Relaxed structures: I4/mmm KAgO(110) on P61 In2Se3(10-10)

4 cells of KAgO(110) on 1 of In2Se3(10-10), with [1-1-1] along [1-210]; the film is strained by −2.3% and −4.7% in the plane and +2.4% along its normal. The learned potential PET-MAD placed the film on the substrate, for up to three pairs of terminations. DFT then relaxed up to 6 Å on each side of the interface, with the rest of the substrate held and the rest of the film rigid, and the same atoms of each slab alone.

The interface (48 Ag, 48 In, 48 K, 48 O and 72 Se atoms), relaxed in r2SCAN+rVV10:
264
Lattice="7.2031 0 0 0 19.3163 0 0 0 60.48" pbc="T T F"
Se 5.067 2.857 7.666
Se 2.423 6.289 7.942
Se 4.628 10.372 7.928
Se 2.018 13.69 8.068
Se 2.478 18.684 8.074
Se 5.296 15.627 8.226
In 2.98 3.968 8.595
In 4.364 12.811 8.647
In 4.662 0.604 8.668
In 2.749 16.016 8.763
Se 5.8 6.843 9.841
Se 1.232 9.594 10.025
Se 1.254 2.766 10.078
In 1.194 6.951 10.103
In 5.759 9.678 10.105
In 6.253 16.294 10.482
In 1.425 19.25 10.476
Se 6.122 12.696 10.599
Se 5.993 19.046 10.633
Se 1.54 16.506 11.046
Se 5.126 3.634 12.036
In 4.76 6.54 12.209
Se 2.163 12.815 12.213
In 2.555 3.28 12.322
In 2.267 10.158 12.327
Se 2.17 6.09 12.365
Se 4.711 9.368 12.529
In 4.662 13.394 12.532
Se 4.597 16.055 12.475
Se 2.922 0.422 12.551
Se 6.079 18.993 14.301
In 6.081 3.753 14.445
Se 6.271 6.388 14.423
Se 0.728 10.049 14.411
In 1.287 0.534 14.54
Se 1.41 15.774 14.466
In 1.052 12.889 14.617
Se 1.401 3.168 14.694
In 6.03 16.108 14.687
Se 5.689 13.268 14.865
Se 2.241 6.829 16.125
Se 4.87 9.607 16.308
Se 4.669 2.896 16.413
In 4.794 6.973 16.483
In 2.225 9.669 16.509
In 4.978 0.011 16.648
Se 2.534 12.555 16.744
In 2.409 16.631 16.674
Se 2.333 19.265 16.849
Se 4.962 16.488 17.032
Se 1.514 3.61 18.292
In 6.151 3.23 18.54
In 1.173 6.45 18.47
Se 5.802 12.826 18.463
In 5.916 10.192 18.617
Se 6.476 0.391 18.746
Se 5.793 6.116 18.691
In 1.122 13.412 18.712
Se 0.932 16.046 18.734
Se 1.124 9.335 18.856
Se 2.478 18.993 20.539
Se 4.329 10.049 20.649
In 2.48 3.753 20.683
Se 2.67 6.388 20.661
Se 5.012 15.774 20.704
In 4.889 0.534 20.778
Se 5.002 3.168 20.932
In 4.654 12.889 20.855
In 2.428 16.108 20.924
Se 2.088 13.268 21.102
Se 5.843 6.829 22.363
Se 1.269 9.607 22.546
Se 1.067 2.896 22.651
In 1.193 6.973 22.721
In 5.827 9.669 22.747
In 1.377 0.011 22.886
In 6.01 16.631 22.912
Se 6.136 12.555 22.982
Se 5.934 19.265 23.087
Se 1.36 16.488 23.27
Se 5.115 3.61 24.53
In 4.775 6.45 24.709
Se 2.201 12.826 24.701
In 2.55 3.23 24.778
Se 2.191 6.116 24.929
In 2.314 10.192 24.855
Se 2.874 0.391 24.984
In 4.723 13.412 24.95
Se 4.534 16.046 24.972
Se 4.726 9.335 25.094
Se 6.139 18.951 26.795
In 6.13 3.744 26.87
Se 6.199 6.401 26.942
Se 0.734 10.113 26.906
Se 1.461 15.7 26.979
In 1.336 0.513 27.06
Se 1.433 3.162 27.167
In 1.06 12.902 27.172
In 6.061 16.088 27.187
Se 5.663 13.275 27.351
Se 2.135 6.925 28.161
Se 4.688 2.927 28.787
In 4.556 6.786 28.933
In 2.264 9.774 28.982
In 5.073 0.044 29.16
Se 4.868 9.393 29.208
In 2.471 16.55 29.197
Se 2.41 19.209 29.345
Se 2.344 12.475 29.491
Se 5.053 16.497 29.568
In 0.86 6.324 30.308
In 6.405 3.155 30.774
Se 1.661 3.957 30.79
Se 5.613 12.57 30.991
Se 5.572 5.861 31.135
Se 1.147 8.883 31.205
Se 6.369 0.634 31.321
In 0.773 13.456 31.438
Se 1.242 15.981 31.363
In 6.003 10.095 31.495
K 3.765 17.283 33.218
K 3.035 5.659 33.483
O 6.057 9.798 33.619
O 0.762 13.099 33.591
K 1.832 2.45 33.697
K 7.19 7.239 33.906
Ag 4.202 8.924 33.903
K 1.485 10.586 33.888
Ag 2.6 14.027 33.909
K 6.724 15.673 33.916
K 4.91 1.017 34.121
K 5.364 12.444 34.108
O 4.143 3.502 34.215
Ag 6.061 4.133 34.169
O 0.759 4.828 34.233
O 2.382 8.148 34.215
O 4.398 14.844 34.23
O 2.584 0.025 34.268
O 5.948 17.998 34.327
Ag 0.666 18.677 34.295
Ag 6.111 9.77 35.82
Ag 0.756 13.168 35.808
Ag 2.366 8.22 36.24
Ag 2.598 0.054 36.303
Ag 4.093 3.544 36.257
Ag 0.829 4.92 36.263
Ag 4.384 14.791 36.258
Ag 5.877 17.922 36.343
O 6.204 9.799 37.865
O 0.571 13.13 37.855
Ag 4.309 9.092 38.101
Ag 2.461 13.844 38.117
O 4.17 3.522 38.316
Ag 6.066 4.25 38.313
O 0.764 4.984 38.319
O 2.417 8.377 38.286
O 4.343 14.573 38.309
O 2.539 0.106 38.362
O 5.953 17.939 38.395
Ag 0.645 18.686 38.369
K 4.962 1.046 38.516
K 1.749 2.558 38.507
K 3.177 5.878 38.54
K 7.17 7.415 38.512
K 1.363 10.72 38.465
K 5.406 12.238 38.451
K 6.793 15.514 38.512
K 3.533 17.056 38.549
K 2.671 0.15 40.969
K 4.068 3.471 40.969
K 0.87 4.979 40.969
K 2.268 8.301 40.969
K 6.272 9.809 40.969
K 0.467 13.13 40.969
K 4.472 14.638 40.969
K 5.869 17.959 40.969
O 5.073 1.096 41.222
Ag 6.972 1.811 41.215
O 1.667 2.527 41.219
O 3.272 5.925 41.222
Ag 5.171 6.64 41.215
O 7.069 7.356 41.219
O 1.472 10.755 41.222
Ag 3.37 11.469 41.215
O 5.269 12.185 41.219
O 6.874 15.584 41.222
Ag 1.569 16.298 41.215
O 3.468 17.014 41.219
Ag 5.019 1.083 43.274
Ag 1.717 2.538 43.273
Ag 3.219 5.912 43.274
Ag 7.12 7.367 43.273
Ag 1.418 10.741 43.274
Ag 5.319 12.196 43.273
Ag 6.82 15.57 43.274
Ag 3.518 17.026 43.273
O 5.073 1.095 45.326
Ag 6.969 1.813 45.331
O 1.664 2.532 45.325
O 3.272 5.924 45.326
Ag 5.169 6.642 45.331
O 7.066 7.361 45.325
O 1.471 10.753 45.326
Ag 3.368 11.471 45.331
O 5.265 12.19 45.325
O 6.873 15.582 45.326
Ag 1.567 16.3 45.331
O 3.464 17.019 45.325
K 2.67 0.152 45.577
K 4.066 3.47 45.578
K 0.869 4.981 45.577
K 2.265 8.299 45.578
K 6.272 9.811 45.577
K 0.465 13.128 45.578
K 4.471 14.64 45.577
K 5.867 17.957 45.578
K 4.969 1.057 48.048
K 1.77 2.565 48.047
K 3.168 5.886 48.048
K 7.173 7.394 48.047
K 1.367 10.715 48.048
K 5.372 12.223 48.047
K 6.77 15.544 48.048
K 3.571 17.052 48.047
O 2.567 0.113 48.298
O 4.173 3.511 48.3
Ag 6.071 4.225 48.293
O 0.767 4.942 48.298
O 2.372 8.34 48.3
Ag 4.271 9.055 48.293
O 6.169 9.771 48.298
O 0.571 13.169 48.3
Ag 2.47 13.884 48.293
O 4.368 14.6 48.298
O 5.973 17.998 48.3
Ag 0.669 18.713 48.293
Ag 2.636 0.146 50.348
Ag 0.835 4.975 50.348
Ag 6.237 9.804 50.348
Ag 4.436 14.633 50.348
Ag 4.098 3.488 50.351
Ag 2.297 8.318 50.351
Ag 0.496 13.147 50.351
Ag 5.899 17.976 50.351
O 2.56 0.139 52.394
O 4.164 3.506 52.399
Ag 6.063 4.238 52.385
O 0.759 4.968 52.394
O 2.363 8.335 52.399
Ag 4.262 9.067 52.385
O 6.162 9.797 52.394
O 0.563 13.164 52.399
Ag 2.461 13.896 52.385
O 4.361 14.626 52.394
O 5.965 17.993 52.399
Ag 0.661 18.726 52.385
K 4.918 1.038 52.801
K 1.806 2.605 52.795
K 3.117 5.867 52.801
K 0.005 7.434 52.795
K 1.316 10.696 52.801
K 5.408 12.264 52.795
K 6.719 15.525 52.801
K 3.607 17.093 52.795

The strained slab of I4/mmm KAgO(110) alone (48 Ag, 48 K and 48 O atoms), relaxed in r2SCAN+rVV10:
144
Lattice="7.2031 0 0 0 19.3163 0 0 0 33.6" pbc="T T F"
K 4.915 1.039 7.318
K 1.812 2.611 7.332
K 3.118 5.867 7.314
K 0.015 7.441 7.315
K 1.319 10.697 7.322
K 5.412 12.268 7.327
K 6.717 15.526 7.32
K 3.611 17.098 7.317
O 2.555 0.137 7.676
O 4.175 3.512 7.677
Ag 6.067 4.242 7.696
O 0.757 4.97 7.676
O 2.376 8.34 7.674
Ag 4.269 9.068 7.696
O 6.162 9.796 7.678
O 0.571 13.17 7.677
Ag 2.463 13.899 7.696
O 4.356 14.626 7.676
O 5.971 17.999 7.675
Ag 0.661 18.726 7.696
Ag 2.62 0.145 9.731
Ag 4.118 3.495 9.732
Ag 0.824 4.979 9.731
Ag 2.314 8.322 9.729
Ag 6.225 9.804 9.733
Ag 0.513 13.15 9.732
Ag 4.42 14.637 9.731
Ag 5.912 17.98 9.73
O 2.568 0.122 11.784
O 4.177 3.509 11.785
Ag 6.078 4.229 11.78
O 0.775 4.952 11.784
O 2.369 8.338 11.782
Ag 4.27 9.06 11.779
O 6.17 9.781 11.786
O 0.57 13.166 11.784
Ag 2.47 13.888 11.78
O 4.37 14.611 11.784
O 5.971 17.995 11.783
Ag 0.667 18.718 11.779
K 4.978 1.058 12.045
K 1.769 2.574 12.046
K 3.183 5.89 12.044
K 7.164 7.4 12.04
K 1.376 10.716 12.049
K 5.363 12.231 12.041
K 6.781 15.547 12.043
K 3.562 17.06 12.045
K 2.677 0.154 14.489
K 4.075 3.476 14.489
K 0.876 4.984 14.489
K 2.274 8.305 14.489
K 6.279 9.813 14.489
K 0.473 13.134 14.489
K 4.478 14.642 14.489
K 5.875 17.963 14.489
O 5.079 1.101 14.742
Ag 6.978 1.815 14.735
O 1.673 2.531 14.739
O 3.279 5.93 14.742
Ag 5.177 6.644 14.735
O 7.076 7.36 14.739
O 1.478 10.759 14.742
Ag 3.376 11.473 14.735
O 5.275 12.189 14.739
O 6.88 15.588 14.742
Ag 1.576 16.302 14.735
O 3.474 17.018 14.739
Ag 5.026 1.087 16.794
Ag 1.724 2.542 16.793
Ag 3.225 5.916 16.794
Ag 7.126 7.372 16.793
Ag 1.424 10.745 16.794
Ag 5.325 12.201 16.793
Ag 6.827 15.574 16.794
Ag 3.524 17.03 16.793
O 5.079 1.099 18.846
O 1.67 2.536 18.845
O 3.278 5.928 18.846
O 7.072 7.365 18.845
O 1.477 10.758 18.846
O 5.271 12.194 18.845
O 6.88 15.587 18.846
O 3.471 17.023 18.845
Ag 6.976 1.817 18.851
Ag 5.175 6.646 18.851
Ag 3.374 11.476 18.851
Ag 1.573 16.305 18.851
K 2.676 0.157 19.097
K 4.073 3.474 19.098
K 0.875 4.986 19.097
K 2.272 8.303 19.098
K 6.278 9.815 19.097
K 0.471 13.132 19.098
K 4.477 14.644 19.097
K 5.873 17.961 19.098
K 4.975 1.061 21.568
K 1.777 2.569 21.567
K 3.174 5.89 21.568
K 7.179 7.398 21.567
K 1.374 10.719 21.568
K 5.378 12.227 21.567
K 6.776 15.549 21.568
K 3.577 17.056 21.567
O 2.574 0.117 21.818
O 4.179 3.515 21.82
Ag 6.078 4.23 21.813
O 0.773 4.946 21.818
O 2.378 8.344 21.82
Ag 4.277 9.059 21.813
O 6.175 9.775 21.818
O 0.578 13.173 21.82
Ag 2.476 13.888 21.813
O 4.374 14.604 21.818
O 5.98 18.002 21.82
Ag 0.675 18.717 21.813
Ag 2.642 0.15 23.868
Ag 4.104 3.493 23.871
Ag 0.841 4.979 23.868
Ag 2.303 8.322 23.871
Ag 6.244 9.809 23.868
Ag 0.502 13.151 23.871
Ag 4.443 14.638 23.868
Ag 5.905 17.98 23.871
O 2.567 0.143 25.914
O 4.17 3.51 25.919
Ag 6.069 4.243 25.905
O 0.766 4.972 25.914
O 2.37 8.339 25.919
Ag 4.268 9.072 25.905
O 6.168 9.801 25.914
O 0.569 13.168 25.919
Ag 2.467 13.901 25.905
O 4.367 14.63 25.914
O 5.971 17.997 25.919
Ag 0.667 18.73 25.905
K 4.924 1.042 26.32
K 1.812 2.61 26.315
K 3.123 5.871 26.32
K 0.012 7.439 26.315
K 1.323 10.7 26.32
K 5.414 12.268 26.315
K 6.725 15.529 26.32
K 3.613 17.097 26.315

The interface (48 Ag, 48 In, 48 K, 48 O and 72 Se atoms), relaxed in r2SCAN+rVV10:
264
Lattice="7.2031 0 0 0 19.3163 0 0 0 60.48" pbc="T T F"
Se 1.992 7.139 6.999
Se 1.872 12.246 7.151
Se 4.863 9.611 7.322
In 4.394 7.189 7.873
In 2.194 9.88 7.871
Se 1.607 3.582 9.098
Se 5.685 5.518 9.158
Se 6.052 0.214 9.259
In 0.967 6.34 9.333
Se 5.806 12.927 9.322
In 1.224 13.556 9.315
Se 1.3 16.096 9.254
In 5.927 10.398 9.618
In 6.468 2.644 9.655
Se 0.909 9.1 9.981
Se 2.375 19.102 11.29
Se 2.63 6.308 11.406
In 4.848 0.385 11.535
In 2.626 3.654 11.514
Se 4.257 10.029 11.496
Se 4.916 15.878 11.498
In 2.253 16.042 11.615
In 4.637 13.115 11.679
Se 2.059 13.185 11.786
Se 5.124 3.087 11.864
Se 5.843 6.829 13.133
Se 1.269 9.607 13.317
Se 1.067 2.896 13.422
In 1.193 6.973 13.492
In 5.827 9.669 13.517
In 1.377 0.011 13.657
In 6.01 16.631 13.683
Se 6.136 12.555 13.752
Se 5.934 19.265 13.858
Se 1.36 16.488 14.041
Se 5.115 3.61 15.301
In 2.55 3.23 15.549
In 4.775 6.45 15.479
Se 2.201 12.826 15.472
In 2.314 10.192 15.626
Se 2.191 6.116 15.699
In 4.723 13.412 15.721
Se 4.534 16.046 15.743
Se 2.874 0.391 15.755
Se 4.726 9.335 15.865
Se 6.079 18.993 17.548
In 6.081 3.753 17.691
Se 6.271 6.388 17.67
Se 0.728 10.049 17.657
Se 1.41 15.774 17.713
In 1.287 0.534 17.787
Se 1.401 3.168 17.94
In 1.052 12.889 17.863
In 6.03 16.108 17.933
Se 5.689 13.268 18.111
Se 2.241 6.829 19.371
Se 4.87 9.607 19.555
Se 4.669 2.896 19.66
In 4.794 6.973 19.73
In 2.225 9.669 19.755
In 4.978 0.011 19.895
In 2.409 16.631 19.921
Se 2.534 12.555 19.991
Se 2.333 19.265 20.096
Se 4.962 16.488 20.279
Se 1.514 3.61 21.539
In 1.173 6.45 21.717
Se 5.802 12.826 21.71
In 6.151 3.23 21.787
Se 5.793 6.116 21.937
In 5.916 10.192 21.863
Se 6.476 0.391 21.993
In 1.122 13.412 21.959
Se 0.932 16.046 21.981
Se 1.124 9.335 22.103
Se 2.478 18.993 23.786
In 2.48 3.753 23.929
Se 2.67 6.388 23.908
Se 4.329 10.049 23.895
In 4.889 0.534 24.025
Se 5.012 15.774 23.951
In 4.654 12.889 24.101
Se 5.002 3.168 24.178
In 2.428 16.108 24.171
Se 2.088 13.268 24.349
Se 5.843 6.829 25.609
Se 1.269 9.607 25.793
Se 1.067 2.896 25.898
In 1.193 6.973 25.968
In 5.827 9.669 25.993
In 1.377 0.011 26.133
Se 6.136 12.555 26.229
In 6.01 16.631 26.159
Se 5.934 19.265 26.334
Se 1.36 16.488 26.517
Se 5.183 3.638 27.673
Se 2.084 12.723 27.772
In 2.624 3.394 27.952
In 4.899 6.487 28.049
Se 3.049 0.42 28.065
Se 2.248 6.207 28.175
In 2.315 10.045 28.153
In 4.586 13.278 28.151
Se 4.606 15.917 28.254
Se 4.812 9.433 28.364
Se 6.424 18.591 29.534
In 1.365 0.583 29.961
In 6.052 3.86 30.106
In 0.9 12.457 30.1
Se 1.428 3.154 30.309
In 6.339 15.885 30.268
Se 5.849 6.386 30.437
Se 1.379 10.03 30.582
Se 5.627 13.173 30.578
Se 1.663 15.062 30.651
In 5.023 0.029 31.618
Se 5.151 2.498 32.07
Se 2.411 18.992 32.175
In 2.752 16.424 32.531
Se 5.363 16.82 32.547
K 3.939 7.024 33.938
K 6.896 8.681 33.913
K 2.147 2.4 34.15
K 5.572 11.766 34.207
K 1.392 13.33 34.168
O 2.503 15.797 34.485
O 4.524 9.478 34.725
O 0.729 10.956 34.749
K 5.247 3.976 34.848
O 6.275 6.375 34.837
Ag 2.632 10.214 34.768
Ag 4.445 14.928 34.79
Ag 6.313 0.698 34.912
O 2.826 4.824 34.887
Ag 0.954 5.615 34.872
O 6.348 14.245 34.882
O 4.42 1.434 34.978
K 0.069 16.819 35.017
O 1.007 19.279 35.008
K 3.409 18.449 35.187
Ag 2.534 15.756 36.679
Ag 4.641 9.518 36.78
Ag 0.691 11.067 36.8
Ag 2.815 4.804 36.927
Ag 6.17 6.425 36.881
Ag 6.439 14.28 36.914
Ag 0.971 0.021 37.036
Ag 4.357 1.509 37.013
O 2.583 15.901 38.716
Ag 2.693 10.376 38.843
Ag 4.488 15.19 38.823
O 6.173 6.305 38.948
O 4.583 9.64 38.857
O 0.794 11.114 38.868
O 2.754 4.824 38.986
Ag 0.86 5.564 38.961
O 6.379 14.463 38.954
Ag 6.248 0.708 39.074
O 4.356 1.444 39.054
O 0.947 19.298 39.07
K 1.938 2.405 39.216
K 5.176 3.939 39.212
K 3.756 7.211 39.156
K 6.999 8.734 39.167
K 5.579 11.971 39.179
K 1.604 13.504 39.212
K 0.184 16.831 39.224
K 3.362 18.37 39.249
K 4.274 1.464 41.653
K 2.876 4.785 41.652
K 6.074 6.293 41.653
K 4.677 9.615 41.652
K 0.672 11.122 41.653
K 6.477 14.444 41.652
K 2.473 15.952 41.653
K 1.075 19.273 41.652
O 1.872 2.409 41.903
Ag 7.177 3.125 41.898
O 5.278 3.84 41.905
O 3.673 7.238 41.903
Ag 1.775 7.954 41.898
O 7.079 8.669 41.905
O 5.474 12.067 41.903
Ag 3.575 12.783 41.898
O 1.677 13.498 41.905
O 0.071 16.896 41.903
Ag 5.376 17.612 41.898
O 3.478 18.327 41.905
Ag 1.922 2.398 43.956
Ag 5.225 3.853 43.957
Ag 3.723 7.227 43.956
Ag 7.025 8.682 43.957
Ag 5.524 12.056 43.956
Ag 1.623 13.511 43.957
Ag 0.122 16.885 43.956
Ag 3.424 18.34 43.957
O 1.869 2.404 46.008
Ag 7.175 3.123 46.014
O 5.278 3.841 46.009
O 3.67 7.233 46.008
Ag 1.772 7.952 46.014
O 7.079 8.67 46.009
O 5.47 12.062 46.008
Ag 3.573 12.781 46.014
O 1.676 13.499 46.009
O 0.068 16.892 46.008
Ag 5.374 17.61 46.014
O 3.477 18.328 46.009
K 4.271 1.466 46.262
K 2.875 4.783 46.261
K 6.072 6.295 46.262
K 4.676 9.613 46.261
K 0.67 11.124 46.262
K 6.477 14.442 46.261
K 2.471 15.953 46.262
K 1.074 19.271 46.261
K 1.976 2.371 48.731
K 5.174 3.879 48.731
K 3.776 7.2 48.731
K 6.975 8.708 48.731
K 5.577 12.029 48.731
K 1.573 13.537 48.731
K 0.175 16.858 48.731
K 3.373 18.366 48.731
Ag 6.277 0.71 48.977
O 4.378 1.425 48.984
O 2.773 4.823 48.981
Ag 0.874 5.54 48.977
O 6.179 6.254 48.984
O 4.573 9.652 48.981
Ag 2.675 10.369 48.977
O 0.776 11.083 48.984
O 6.374 14.482 48.981
Ag 4.476 15.198 48.977
O 2.577 15.912 48.984
O 0.972 19.311 48.981
Ag 4.303 1.447 51.035
Ag 2.841 4.79 51.032
Ag 6.104 6.277 51.035
Ag 4.642 9.619 51.032
Ag 0.701 11.106 51.035
Ag 6.442 14.448 51.032
Ag 2.502 15.935 51.035
Ag 1.04 19.277 51.032
Ag 6.268 0.698 53.069
O 4.369 1.43 53.083
O 2.765 4.797 53.077
Ag 0.866 5.527 53.069
O 6.17 6.259 53.083
O 4.566 9.626 53.077
Ag 2.667 10.356 53.069
O 0.768 11.088 53.083
O 6.367 14.455 53.077
Ag 4.467 15.185 53.069
O 2.569 15.918 53.083
O 0.965 19.284 53.077
K 2.011 2.33 53.478
K 5.123 3.898 53.484
K 3.812 7.16 53.478
K 6.924 8.727 53.484
K 5.613 11.989 53.478
K 1.522 13.556 53.484
K 0.211 16.818 53.478
K 3.322 18.386 53.484
